Relaxed point defects in W2SSe3 (R3m)

Each is one defect in a periodic cell, named by the atoms that it adds and removes. Nearby atoms may have rearranged, and its site needn't be the most stable one. Unless it was free, the lattice is the bulk crystal's, which may come from another functional.

W in place of one S atom (S7Se24W17, charge +4, atomic moments summing to 1.8 μB), loosely relaxed in r2SCAN+rVV10:
48
Lattice="-6.5364 -3.7738 6.5131 0 7.5475 6.5131 -6.5364 3.7738 -6.5131" pbc="T T T"
S -6.54 3.773 -5.012
Se -8.159 2.832 -1.671
Se -4.912 2.833 -1.668
Se -6.536 5.647 -1.666
W -9.821 1.874 -0.026
W -6.536 1.854 0.01
W -3.253 1.873 -0.021
W -8.205 4.738 0.007
W -4.868 4.738 0.01
W -6.537 7.576 -0.034
Se -9.877 -0.009 1.638
S -6.536 0.041 1.584
Se -3.201 -0.007 1.648
Se -11.47 2.777 1.641
Se -1.603 2.779 1.644
S -9.782 5.647 1.568
S -3.291 5.648 1.573
Se -8.148 8.545 1.631
Se -4.925 8.55 1.625
Se -8.187 2.819 1.668
Se -4.888 2.819 1.671
Se -6.538 5.685 1.657
Se -4.914 -0.952 4.824
Se -8.163 -0.947 4.83
Se -11.431 4.72 4.816
Se -1.64 4.724 4.815
Se -9.796 7.538 4.824
Se -3.276 7.539 4.827
Se -6.538 1.916 4.907
Se -8.146 4.709 4.911
Se -4.927 4.711 4.911
S -9.801 1.886 4.985
S -3.272 1.885 4.98
S -6.537 7.546 4.985
W -6.537 -1.981 6.468
W -8.22 0.983 6.548
W -4.852 0.98 6.544
W -9.796 3.714 6.547
W -3.271 3.714 6.542
W -11.544 6.665 6.45
W -1.542 6.659 6.46
W -6.537 3.773 6.592
W -8.11 6.635 6.56
W -4.961 6.639 6.558
Se -6.533 1.817 8.275
Se -8.216 4.747 8.286
Se -4.851 4.747 8.275
W -6.519 3.748 9.916

W in place of one S atom (S7Se24W17, charge -4), relaxed in r2SCAN+rVV10:
48
Lattice="-6.5364 -3.7738 6.5131 0 7.5475 6.5131 -6.5364 3.7738 -6.5131" pbc="T T T"
S -6.537 3.809 -4.967
Se -8.148 2.843 -1.674
Se -4.923 2.843 -1.672
Se -6.534 5.655 -1.659
W -6.536 1.833 0.008
W -9.771 1.905 0
W -3.294 1.907 -0.001
W -8.209 4.733 0.016
W -4.853 4.736 0.016
W -6.538 7.562 -0.025
Se -9.792 -0.043 1.621
S -6.534 0.043 1.622
Se -3.281 -0.038 1.628
S -9.793 5.623 1.601
S -3.272 5.627 1.604
Se -8.201 8.491 1.644
Se -4.869 8.512 1.628
Se -11.375 2.828 1.744
Se -8.155 2.833 1.689
Se -4.914 2.833 1.687
Se -1.694 2.833 1.744
Se -6.531 5.683 1.673
Se -11.397 4.709 4.847
Se -1.675 4.698 4.844
Se -9.752 7.537 4.83
Se -3.313 7.537 4.832
Se -8.155 -0.97 4.864
Se -4.912 -0.97 4.866
Se -6.535 1.854 4.894
Se -8.181 4.703 4.868
Se -4.889 4.704 4.868
S -6.533 7.568 4.931
S -9.789 1.839 4.963
S -3.28 1.836 4.967
W -1.424 6.727 6.303
W -11.652 6.751 6.297
W -9.77 3.638 6.545
W -3.296 3.639 6.546
W -6.534 3.764 6.524
W -8.033 6.635 6.528
W -5.03 6.637 6.529
W -6.537 -1.822 6.604
W -8.232 0.939 6.56
W -4.836 0.936 6.559
Se -6.533 1.878 8.225
Se -8.159 4.706 8.196
Se -4.908 4.708 8.193
W -6.564 3.987 11.221

W in place of one S atom (S7Se24W17, charge +3, atomic moments summing to 0.9 μB), relaxed in r2SCAN+rVV10:
48
Lattice="-6.5364 -3.7738 6.5131 0 7.5475 6.5131 -6.5364 3.7738 -6.5131" pbc="T T T"
S -6.542 3.772 -5.005
Se -8.163 2.83 -1.667
Se -4.914 2.838 -1.66
Se -6.532 5.645 -1.66
W -9.828 1.87 -0.025
W -6.538 1.853 0.015
W -3.256 1.876 -0.014
W -8.209 4.738 0.007
W -4.867 4.739 0.023
W -6.535 7.572 -0.027
Se -9.879 -0.009 1.641
S -6.539 0.031 1.58
Se -11.475 2.783 1.636
S -9.791 5.654 1.565
S -3.287 5.651 1.587
Se -8.156 8.542 1.629
Se -4.932 8.549 1.639
Se -3.206 -0.008 1.651
Se -8.194 2.822 1.668
Se -4.891 2.82 1.68
Se -1.605 2.777 1.654
Se -6.544 5.685 1.664
Se -4.924 -0.967 4.817
Se -8.168 -0.944 4.837
Se -11.429 4.716 4.824
Se -1.627 4.735 4.813
Se -9.814 7.537 4.821
Se -3.269 7.545 4.831
Se -6.544 1.906 4.902
Se -8.158 4.708 4.91
Se -4.923 4.714 4.896
S -9.797 1.89 5.001
S -3.27 1.878 4.967
S -6.544 7.547 4.99
W -6.548 -1.987 6.467
W -4.852 0.98 6.533
W -3.267 3.709 6.524
W -11.546 6.656 6.453
W -1.543 6.66 6.464
W -8.214 0.977 6.563
W -9.798 3.724 6.561
W -6.534 3.773 6.581
W -8.12 6.63 6.556
W -4.958 6.639 6.552
Se -4.854 4.738 8.247
Se -6.517 1.84 8.275
Se -8.191 4.746 8.293
W -6.451 3.768 9.857

W in place of one S atom (S7Se24W17, charge -1, atomic moments summing to 2.6 μB), loosely relaxed in r2SCAN+rVV10:
48
Lattice="-6.5364 -3.7738 6.5131 0 7.5475 6.5131 -6.5364 3.7738 -6.5131" pbc="T T T"
W -6.542 3.795 -4.585
Se -8.139 2.848 -1.705
Se -4.931 2.847 -1.705
Se -6.535 5.631 -1.703
W -9.785 1.89 -0.031
W -6.534 1.853 -0.017
W -3.286 1.89 -0.03
W -8.202 4.738 -0.018
W -4.866 4.737 -0.018
W -6.535 7.541 -0.027
S -6.535 0.005 1.536
S -9.799 5.654 1.537
S -3.27 5.654 1.538
Se -8.162 2.833 1.649
Se -6.534 5.659 1.648
Se -9.826 0.016 1.66
Se -3.242 0.016 1.659
Se -11.44 2.782 1.653
Se -4.907 2.833 1.651
Se -1.627 2.779 1.652
Se -8.136 8.512 1.665
Se -4.933 8.514 1.664
Se -8.172 -0.941 4.823
Se -4.897 -0.94 4.822
Se -6.536 1.872 4.839
Se -11.427 4.719 4.829
Se -8.175 4.716 4.844
Se -4.896 4.717 4.844
Se -1.643 4.717 4.827
Se -9.801 7.532 4.829
Se -3.27 7.532 4.829
S -9.794 1.892 4.963
S -3.276 1.892 4.962
S -6.535 7.541 4.963
W -6.532 -1.956 6.498
W -8.206 0.958 6.502
W -4.863 0.958 6.502
W -9.805 3.733 6.506
W -3.263 3.733 6.506
W -6.535 3.765 6.508
W -11.507 6.646 6.522
W -8.134 6.622 6.507
W -4.935 6.622 6.507
W -1.563 6.643 6.521
Se -6.535 1.87 8.175
Se -8.176 4.714 8.179
Se -4.894 4.714 8.179
S -6.536 3.77 11.459

W in place of one Se atom (S8Se23W17, charge -2), loosely relaxed in r2SCAN+rVV10:
48
Lattice="-6.5364 -3.7738 6.5131 0 7.5475 6.5131 -6.5364 3.7738 -6.5131" pbc="T T T"
S -6.551 3.669 -4.968
Se -6.438 5.629 -1.673
Se -8.216 2.82 -1.602
Se -4.918 2.8 -1.602
W -3.244 1.865 0.036
W -8.168 4.778 -0.006
W -6.489 7.52 -0.006
W -6.567 1.858 0.07
W -9.93 1.957 0.104
W -4.832 4.713 0.061
W -12.066 3.181 1.343
S -9.725 5.729 1.533
S -6.551 0.009 1.608
S -3.261 5.653 1.629
Se -3.24 -0.047 1.677
Se -9.903 0.05 1.727
Se -4.895 2.803 1.732
Se -8.263 2.889 1.721
Se -6.511 5.649 1.692
Se -8.131 8.462 1.671
Se -4.882 8.463 1.7
Se -1.585 2.808 1.803
S -3.111 1.958 4.845
Se -11.359 4.656 4.846
Se -1.58 4.682 4.804
Se -8.188 -0.912 4.881
Se -4.971 -0.906 4.87
Se -6.565 1.899 4.869
Se -8.151 4.742 4.916
Se -4.905 4.744 4.86
Se -3.284 7.532 4.869
Se -9.822 7.586 4.918
S -9.756 1.859 5.044
S -6.575 7.574 5.036
W -6.625 -2.155 6.435
W -4.72 1.159 6.425
W -3.202 3.764 6.479
W -1.579 6.544 6.484
W -11.492 6.569 6.521
W -4.953 6.635 6.55
W -8.179 0.964 6.63
W -9.766 3.707 6.575
W -6.495 3.764 6.55
W -8.16 6.647 6.584
Se -8.138 4.719 8.24
Se -4.848 4.719 8.197
Se -6.469 1.86 8.313
S -6.512 3.596 11.364

W in place of one Se atom (S8Se23W17, charge -4), loosely relaxed in r2SCAN+rVV10:
48
Lattice="-6.5364 -3.7738 6.5131 0 7.5475 6.5131 -6.5364 3.7738 -6.5131" pbc="T T T"
S -6.554 3.644 -4.948
Se -8.202 2.825 -1.604
Se -4.906 2.8 -1.604
Se -6.444 5.606 -1.626
W -3.231 1.885 0.044
W -8.25 4.788 -0.002
W -6.505 7.534 0
W -6.552 1.851 0.064
W -9.907 1.976 0.119
W -4.734 4.723 0.062
W -12.029 3.187 1.307
S -6.549 0.003 1.604
S -9.74 5.747 1.575
Se -9.898 0.049 1.729
Se -3.241 -0.039 1.678
Se -4.888 2.804 1.738
Se -8.245 2.883 1.738
Se -6.508 5.623 1.657
S -3.273 5.691 1.704
Se -8.135 8.465 1.689
Se -4.889 8.453 1.706
Se -1.541 2.802 1.772
S -3.112 1.988 4.798
Se -11.375 4.651 4.848
Se -1.586 4.69 4.793
Se -8.148 -0.93 4.891
Se -4.956 -0.899 4.886
Se -6.581 1.878 4.893
Se -8.161 4.739 4.906
Se -4.909 4.734 4.865
Se -3.279 7.548 4.875
Se -9.829 7.592 4.926
S -9.781 1.898 4.957
S -6.572 7.569 5.031
W -6.573 -2.2 6.444
W -4.671 1.177 6.416
W -3.187 3.759 6.481
W -1.58 6.537 6.488
W -11.506 6.556 6.526
W -4.956 6.633 6.548
W -8.305 1.008 6.608
W -9.782 3.693 6.568
W -6.524 3.758 6.552
W -8.161 6.642 6.583
Se -8.149 4.719 8.242
Se -4.858 4.71 8.193
Se -6.493 1.839 8.278
S -6.513 3.575 11.352

W in place of one Se atom (S8Se23W17, charge +1, atomic moments summing to 0.9 μB), relaxed in r2SCAN+rVV10:
48
Lattice="-6.5364 -3.7738 6.5131 0 7.5475 6.5131 -6.5364 3.7738 -6.5131" pbc="T T T"
S -6.499 3.787 -4.98
Se -8.155 2.832 -1.651
Se -6.492 5.659 -1.671
Se -4.915 2.81 -1.617
W -9.894 1.94 -0.006
W -6.557 1.85 0.05
W -3.25 1.883 0.035
W -8.18 4.742 -0.009
W -4.864 4.735 0.032
W -6.532 7.543 0.008
S -9.802 5.62 1.531
S -6.549 0.006 1.602
S -3.274 5.662 1.577
Se -3.247 -0.003 1.709
Se -9.89 0.052 1.706
Se -4.899 2.829 1.708
Se -8.234 2.868 1.693
Se -1.565 2.85 1.686
Se -6.535 5.661 1.683
Se -8.165 8.482 1.688
Se -4.905 8.487 1.683
W -11.493 2.904 1.774
Se -4.911 -0.942 4.728
Se -11.414 4.677 4.844
Se -8.18 -0.933 4.866
Se -6.568 1.892 4.854
Se -8.164 4.738 4.899
Se -4.907 4.725 4.889
Se -1.645 4.722 4.863
Se -9.801 7.534 4.862
Se -3.279 7.539 4.886
S -9.826 1.902 4.987
S -3.229 1.899 4.958
S -6.547 7.547 5.034
W -6.451 -1.893 6.494
W -4.857 0.912 6.466
W -8.227 0.971 6.528
W -9.799 3.735 6.548
W -3.263 3.733 6.531
W -11.474 6.604 6.507
W -1.596 6.619 6.533
W -6.532 3.759 6.554
W -8.156 6.643 6.575
W -4.939 6.623 6.57
Se -6.513 1.808 8.21
Se -8.174 4.714 8.232
Se -4.891 4.699 8.222
S -6.536 3.741 11.482

W in place of one Se atom (S8Se23W17, charge -3, atomic moments summing to 0.8 μB), loosely relaxed in r2SCAN+rVV10:
48
Lattice="-6.5364 -3.7738 6.5131 0 7.5475 6.5131 -6.5364 3.7738 -6.5131" pbc="T T T"
S -6.553 3.655 -4.951
Se -6.445 5.623 -1.654
Se -8.207 2.825 -1.596
Se -4.919 2.803 -1.608
W -3.254 1.882 0.038
W -8.195 4.791 -0.002
W -6.505 7.529 -0.002
W -6.551 1.855 0.067
W -9.92 1.952 0.118
W -4.808 4.713 0.061
W -12.018 3.171 1.325
S -6.55 0.006 1.608
S -9.72 5.739 1.555
Se -9.894 0.044 1.731
Se -3.24 -0.042 1.671
Se -4.895 2.806 1.738
Se -8.255 2.885 1.726
Se -6.511 5.644 1.683
S -3.278 5.674 1.651
Se -8.135 8.467 1.683
Se -4.891 8.466 1.702
Se -1.557 2.8 1.765
S -3.099 1.975 4.824
Se -1.583 4.689 4.798
Se -8.174 -0.923 4.89
Se -4.963 -0.906 4.889
Se -6.566 1.885 4.884
Se -11.37 4.663 4.854
Se -8.159 4.739 4.908
Se -4.908 4.737 4.867
Se -3.28 7.539 4.875
Se -9.821 7.584 4.922
S -9.779 1.881 5.013
S -6.573 7.571 5.034
W -6.606 -2.187 6.44
W -4.677 1.171 6.421
W -3.191 3.76 6.482
W -1.572 6.54 6.487
W -11.501 6.571 6.524
W -4.958 6.634 6.549
W -8.247 0.989 6.613
W -9.78 3.711 6.573
W -6.52 3.761 6.55
W -8.157 6.641 6.586
Se -8.147 4.717 8.244
Se -4.856 4.713 8.19
Se -6.469 1.836 8.271
S -6.513 3.584 11.353

One S vacancy (S15Se48W32, charge -2), loosely relaxed in r2SCAN+rVV10:
95
Lattice="-6.5364 -11.3213 0 -13.0727 0 0 -6.5364 -3.7738 -13.0262" pbc="T T T"
W -19.602 -13.274 -13.022
W -17.938 -10.391 -13.025
W -16.358 -7.604 -13.01
W -13.075 -7.56 -13.011
W -9.788 -7.606 -13.013
W -14.684 -4.709 -13.021
W -11.463 -4.711 -13.022
S -16.341 -9.465 -11.475
S -9.803 -9.466 -11.478
S -13.072 -3.786 -11.466
Se -21.263 -12.309 -11.37
Se -17.942 -12.309 -11.369
Se -14.634 -12.341 -11.391
Se -11.493 -12.334 -11.386
Se -19.609 -9.478 -11.362
Se -13.073 -9.458 -11.357
Se -16.475 -3.806 -11.407
Se -9.674 -3.816 -11.406
Se -18.041 -6.606 -11.339
Se -14.726 -6.604 -11.347
Se -11.422 -6.607 -11.35
Se -8.111 -6.611 -11.339
Se -19.607 -13.226 -8.193
Se -13.07 -13.234 -8.191
Se -21.247 -10.388 -8.193
Se -17.966 -10.387 -8.191
Se -14.712 -10.391 -8.196
Se -11.429 -10.391 -8.196
Se -16.342 -7.57 -8.195
Se -9.799 -7.568 -8.195
Se -17.985 -4.724 -8.191
Se -14.7 -4.721 -8.198
Se -11.44 -4.722 -8.199
Se -8.155 -4.724 -8.191
S -22.877 -13.221 -8.06
S -16.336 -13.221 -8.06
S -19.607 -7.56 -8.06
S -13.069 -7.56 -8.067
W -16.338 -11.37 -6.518
W -9.802 -11.371 -6.518
W -19.606 -11.334 -6.524
W -13.071 -11.336 -6.529
W -18.007 -8.485 -6.518
W -14.669 -8.487 -6.523
W -11.469 -8.487 -6.523
W -8.134 -8.486 -6.518
W -16.337 -5.675 -6.532
W -13.069 -5.708 -6.527
W -9.803 -5.672 -6.531
W -6.532 -5.713 -6.514
W -14.736 -2.823 -6.519
W -11.404 -2.824 -6.519
W -8.198 -2.825 -6.514
W -4.867 -2.825 -6.514
S -13.07 -7.56 -4.981
S -6.534 -7.563 -4.971
S -9.804 -1.899 -4.974
S -3.264 -1.899 -4.973
Se -16.335 -7.561 -4.854
Se -9.805 -7.559 -4.854
Se -14.703 -4.732 -4.854
Se -11.437 -4.732 -4.853
Se -17.972 -10.39 -4.846
Se -14.703 -10.392 -4.848
Se -11.438 -10.392 -4.848
Se -8.169 -10.391 -4.846
Se -8.17 -4.732 -4.847
Se -4.896 -4.733 -4.847
Se -13.071 -1.9 -4.848
Se -6.534 -1.897 -4.845
Se -9.754 -11.374 -1.652
Se -17.968 -8.467 -1.721
Se -14.702 -8.526 -1.668
Se -11.431 -8.524 -1.666
Se -8.164 -8.468 -1.715
Se -13.071 -5.714 -1.672
Se -6.537 -5.661 -1.66
Se -14.716 -2.86 -1.685
Se -11.433 -2.851 -1.677
Se -16.4 -11.371 -1.645
S -19.615 -11.306 -1.644
Se -8.188 -2.833 -1.64
Se -4.889 -2.836 -1.641
S -13.074 -11.344 -1.539
S -16.337 -5.673 -1.535
S -9.807 -5.67 -1.534
W -6.52 -9.486 -0.12
W -16.386 -9.428 -0.026
W -9.751 -9.445 -0.023
W -14.739 -6.62 0.001
W -8.201 -6.603 -0.005
W -4.872 -6.604 -0.007
W -13.077 -3.816 -0.017
W -11.66 -0.989 -0.028
W -1.43 -1.003 -0.038

One W vacancy (S16Se48W31, charge -5, atomic moments summing to 0.8 μB), relaxed in r2SCAN+rVV10:
95
Lattice="-6.5364 -11.3213 0 -13.0727 0 0 -6.5364 -3.7738 -13.0262" pbc="T T T"
W -16.308 -13.27 -13.02
W -13.085 -13.339 -13.018
W -22.882 -13.209 -13.023
W -19.594 -13.245 -13.015
W -21.27 -10.337 -13.019
W -17.992 -10.293 -13.014
W -11.339 -10.307 -13.018
W -16.412 -7.582 -13.017
W -13.018 -7.55 -13.021
W -9.791 -7.584 -13.02
W -18.034 -4.714 -13.019
W -14.669 -4.714 -13.017
W -11.454 -4.709 -13.019
W -8.138 -4.714 -13.019
S -16.398 -9.406 -11.498
S -9.77 -9.418 -11.456
S -13.065 -3.78 -11.478
S -6.541 -3.817 -11.452
Se -21.238 -12.265 -11.358
Se -14.685 -12.276 -11.401
Se -17.931 -12.24 -11.377
Se -11.471 -12.248 -11.386
Se -13.064 -9.457 -11.401
Se -14.708 -6.653 -11.375
Se -16.342 -3.782 -11.359
Se -19.64 -9.423 -11.328
Se -18.001 -6.594 -11.337
Se -11.424 -6.601 -11.341
Se -8.173 -6.608 -11.348
Se -9.804 -3.799 -11.334
Se -19.608 -13.215 -8.193
Se -13.076 -13.218 -8.204
Se -21.251 -10.375 -8.196
Se -17.971 -10.372 -8.197
Se -14.712 -10.376 -8.21
Se -11.431 -10.371 -8.202
Se -16.344 -7.555 -8.197
Se -9.805 -7.556 -8.185
Se -17.98 -4.714 -8.192
Se -14.701 -4.716 -8.195
Se -11.446 -4.715 -8.191
Se -8.162 -4.712 -8.188
S -22.882 -13.207 -8.058
S -16.338 -13.212 -8.067
S -13.07 -7.55 -8.067
S -19.612 -7.547 -8.051
W -16.341 -11.362 -6.524
W -9.798 -11.355 -6.513
W -19.614 -11.316 -6.523
W -13.07 -11.323 -6.534
W -18.007 -8.474 -6.516
W -14.673 -8.471 -6.524
W -11.474 -8.473 -6.517
W -8.14 -8.483 -6.509
W -16.341 -5.659 -6.521
W -13.077 -5.701 -6.515
W -9.802 -5.658 -6.52
W -6.531 -5.692 -6.509
W -14.741 -2.815 -6.516
W -11.402 -2.811 -6.516
W -8.203 -2.809 -6.517
W -4.875 -2.816 -6.514
S -13.074 -7.55 -4.971
S -6.538 -7.548 -4.966
S -9.804 -1.886 -4.971
S -3.27 -1.889 -4.973
Se -14.707 -10.38 -4.855
Se -17.975 -10.379 -4.845
Se -11.44 -10.378 -4.846
Se -8.169 -10.375 -4.825
Se -16.341 -7.55 -4.844
Se -9.802 -7.547 -4.835
Se -14.708 -4.718 -4.842
Se -11.437 -4.719 -4.839
Se -8.168 -4.718 -4.832
Se -4.904 -4.721 -4.827
Se -13.073 -1.887 -4.845
Se -6.538 -1.885 -4.844
Se -16.34 -11.337 -1.654
Se -9.804 -11.349 -1.677
Se -14.695 -8.49 -1.654
Se -13.099 -5.657 -1.684
Se -14.715 -2.83 -1.666
Se -11.456 -2.818 -1.676
Se -4.885 -2.825 -1.671
S -19.614 -11.364 -1.559
Se -18.013 -8.472 -1.629
Se -11.401 -8.466 -1.63
Se -8.147 -8.51 -1.62
Se -6.526 -5.685 -1.611
S -16.31 -5.646 -1.555
Se -8.177 -2.875 -1.636
S -13.067 -11.326 -1.53
S -9.866 -5.629 -1.513
W -13.084 -3.777 0.001

One W vacancy (S16Se48W31, charge -4), relaxed in r2SCAN+rVV10:
95
Lattice="-6.5364 -11.3213 0 -13.0727 0 0 -6.5364 -3.7738 -13.0262" pbc="T T T"
W -16.308 -13.269 -13.023
W -13.091 -13.336 -13.021
W -19.593 -13.246 -13.018
W -21.271 -10.35 -13.021
W -17.988 -10.297 -13.016
W -11.352 -10.31 -13.022
W -16.414 -7.588 -13.018
W -13.024 -7.558 -13.025
W -9.787 -7.584 -13.021
W -18.028 -4.717 -13.021
W -14.672 -4.72 -13.019
W -11.464 -4.711 -13.02
W -8.14 -4.727 -13.021
S -16.419 -9.397 -11.499
S -9.771 -9.425 -11.467
S -13.07 -3.782 -11.481
S -6.54 -3.825 -11.461
Se -21.24 -12.272 -11.361
Se -14.688 -12.31 -11.401
Se -11.474 -12.251 -11.386
Se -17.931 -12.245 -11.375
Se -13.048 -9.448 -11.406
Se -14.71 -6.658 -11.374
Se -16.342 -3.785 -11.361
Se -19.645 -9.427 -11.335
Se -18.005 -6.594 -11.341
Se -11.426 -6.602 -11.349
Se -8.175 -6.613 -11.343
Se -9.809 -3.807 -11.344
Se -19.606 -13.214 -8.191
Se -13.077 -13.219 -8.2
Se -21.251 -10.374 -8.191
Se -17.97 -10.372 -8.196
Se -14.712 -10.376 -8.207
Se -11.433 -10.369 -8.202
Se -16.345 -7.556 -8.196
Se -9.804 -7.556 -8.183
Se -17.983 -4.715 -8.191
Se -14.701 -4.719 -8.191
Se -11.444 -4.716 -8.189
Se -8.164 -4.715 -8.183
S -22.883 -13.207 -8.057
S -16.338 -13.212 -8.065
S -13.069 -7.55 -8.066
S -19.612 -7.547 -8.05
W -16.342 -11.361 -6.524
W -9.804 -11.354 -6.515
W -19.612 -11.319 -6.523
W -13.07 -11.323 -6.534
W -18.005 -8.474 -6.516
W -14.674 -8.471 -6.524
W -11.473 -8.474 -6.516
W -8.139 -8.481 -6.508
W -16.345 -5.661 -6.523
W -13.071 -5.701 -6.516
W -9.807 -5.66 -6.516
W -6.53 -5.694 -6.508
W -14.739 -2.813 -6.519
W -11.404 -2.813 -6.516
W -8.202 -2.809 -6.516
W -4.874 -2.817 -6.515
S -13.075 -7.55 -4.973
S -6.536 -7.549 -4.966
S -9.804 -1.886 -4.972
S -3.269 -1.888 -4.975
Se -14.706 -10.38 -4.857
Se -17.975 -10.38 -4.846
Se -11.442 -10.379 -4.846
Se -8.171 -10.379 -4.83
Se -16.34 -7.549 -4.846
Se -9.804 -7.55 -4.836
Se -14.709 -4.718 -4.848
Se -11.439 -4.718 -4.837
Se -8.169 -4.718 -4.835
Se -4.903 -4.72 -4.828
Se -13.074 -1.887 -4.848
Se -6.537 -1.886 -4.845
Se -9.809 -11.359 -1.672
Se -16.341 -11.34 -1.656
Se -14.696 -8.496 -1.656
Se -13.103 -5.662 -1.679
Se -14.717 -2.836 -1.674
Se -11.46 -2.819 -1.674
Se -4.885 -2.826 -1.667
S -19.613 -11.372 -1.554
Se -18.015 -8.475 -1.636
Se -11.401 -8.468 -1.636
Se -8.147 -8.534 -1.614
Se -6.506 -5.673 -1.617
Se -8.179 -2.879 -1.641
S -13.072 -11.328 -1.532
S -16.309 -5.651 -1.549
S -9.877 -5.625 -1.503
W -16.348 -9.438 0
W -13.091 -3.776 0

One Se vacancy (S16Se47W32, charge -2), relaxed in r2SCAN+rVV10:
95
Lattice="-6.5364 -11.3213 0 -13.0727 0 0 -6.5364 -3.7738 -13.0262" pbc="T T T"
W -19.633 -13.257 -13.004
W -16.33 -13.223 -13.022
W -17.929 -10.386 -13.024
W -14.697 -4.703 -13
W -11.478 -4.704 -13
W -8.12 -4.714 -13.023
S -16.305 -9.474 -11.494
S -9.852 -9.5 -11.522
S -13.095 -3.775 -11.457
S -6.472 -3.773 -11.482
Se -21.407 -12.279 -11.405
Se -14.551 -12.316 -11.419
Se -19.624 -9.473 -11.378
Se -12.971 -9.54 -11.409
Se -17.973 -6.638 -11.37
Se -11.436 -6.629 -11.357
Se -8.162 -6.633 -11.365
Se -9.784 -3.782 -11.35
Se -17.973 -12.276 -11.342
Se -14.708 -6.634 -11.349
Se -16.435 -3.746 -11.347
Se -19.608 -13.224 -8.211
Se -13.054 -13.227 -8.208
Se -21.246 -10.388 -8.205
Se -17.963 -10.384 -8.206
Se -14.702 -10.389 -8.211
Se -11.422 -10.398 -8.208
Se -16.336 -7.568 -8.205
Se -9.796 -7.573 -8.209
Se -17.976 -4.727 -8.203
Se -14.699 -4.726 -8.208
Se -11.438 -4.727 -8.213
Se -8.152 -4.727 -8.208
S -22.877 -13.22 -8.071
S -16.332 -13.218 -8.083
S -19.603 -7.561 -8.072
S -13.067 -7.565 -8.08
W -16.333 -11.371 -6.538
W -9.796 -11.372 -6.527
W -19.603 -11.333 -6.541
W -13.064 -11.335 -6.539
W -17.999 -8.485 -6.529
W -14.668 -8.486 -6.536
W -11.463 -8.489 -6.539
W -8.133 -8.487 -6.531
W -16.337 -5.673 -6.539
W -13.065 -5.712 -6.54
W -9.799 -5.676 -6.546
W -6.527 -5.71 -6.53
W -14.732 -2.824 -6.536
W -11.399 -2.823 -6.542
W -8.194 -2.821 -6.541
W -4.862 -2.828 -6.527
S -13.064 -7.562 -4.995
S -6.531 -7.561 -4.988
S -9.798 -1.901 -4.997
S -3.259 -1.902 -4.986
Se -17.967 -10.395 -4.865
Se -14.701 -10.39 -4.865
Se -11.433 -10.389 -4.863
Se -8.161 -10.391 -4.859
Se -16.33 -7.56 -4.863
Se -9.802 -7.561 -4.865
Se -14.697 -4.732 -4.868
Se -11.432 -4.731 -4.871
Se -8.168 -4.727 -4.87
Se -4.895 -4.734 -4.856
Se -13.064 -1.901 -4.867
Se -6.533 -1.901 -4.863
Se -17.996 -8.475 -1.831
Se -16.339 -11.332 -1.674
Se -11.456 -8.521 -1.653
Se -8.121 -8.538 -1.656
Se -13.065 -5.705 -1.679
Se -6.531 -5.654 -1.711
Se -11.422 -2.874 -1.686
Se -14.709 -2.836 -1.67
Se -8.173 -2.826 -1.653
Se -4.901 -2.817 -1.659
S -19.616 -11.357 -1.578
Se -9.806 -11.34 -1.644
Se -14.767 -8.535 -1.638
S -16.322 -5.632 -1.605
S -13.09 -11.326 -1.505
S -9.786 -5.694 -1.542
W -6.352 -9.553 -0.068
W -4.823 -6.627 -0.144
W -16.578 -9.46 -0.028
W -14.774 -6.572 -0.032
W -8.153 -6.601 -0.019
W -13.067 -3.807 -0.016
W -9.797 -3.842 0
W -6.53 -3.795 -0.006
W -3.269 -3.825 -0.014
W -11.478 -0.968 -0.027
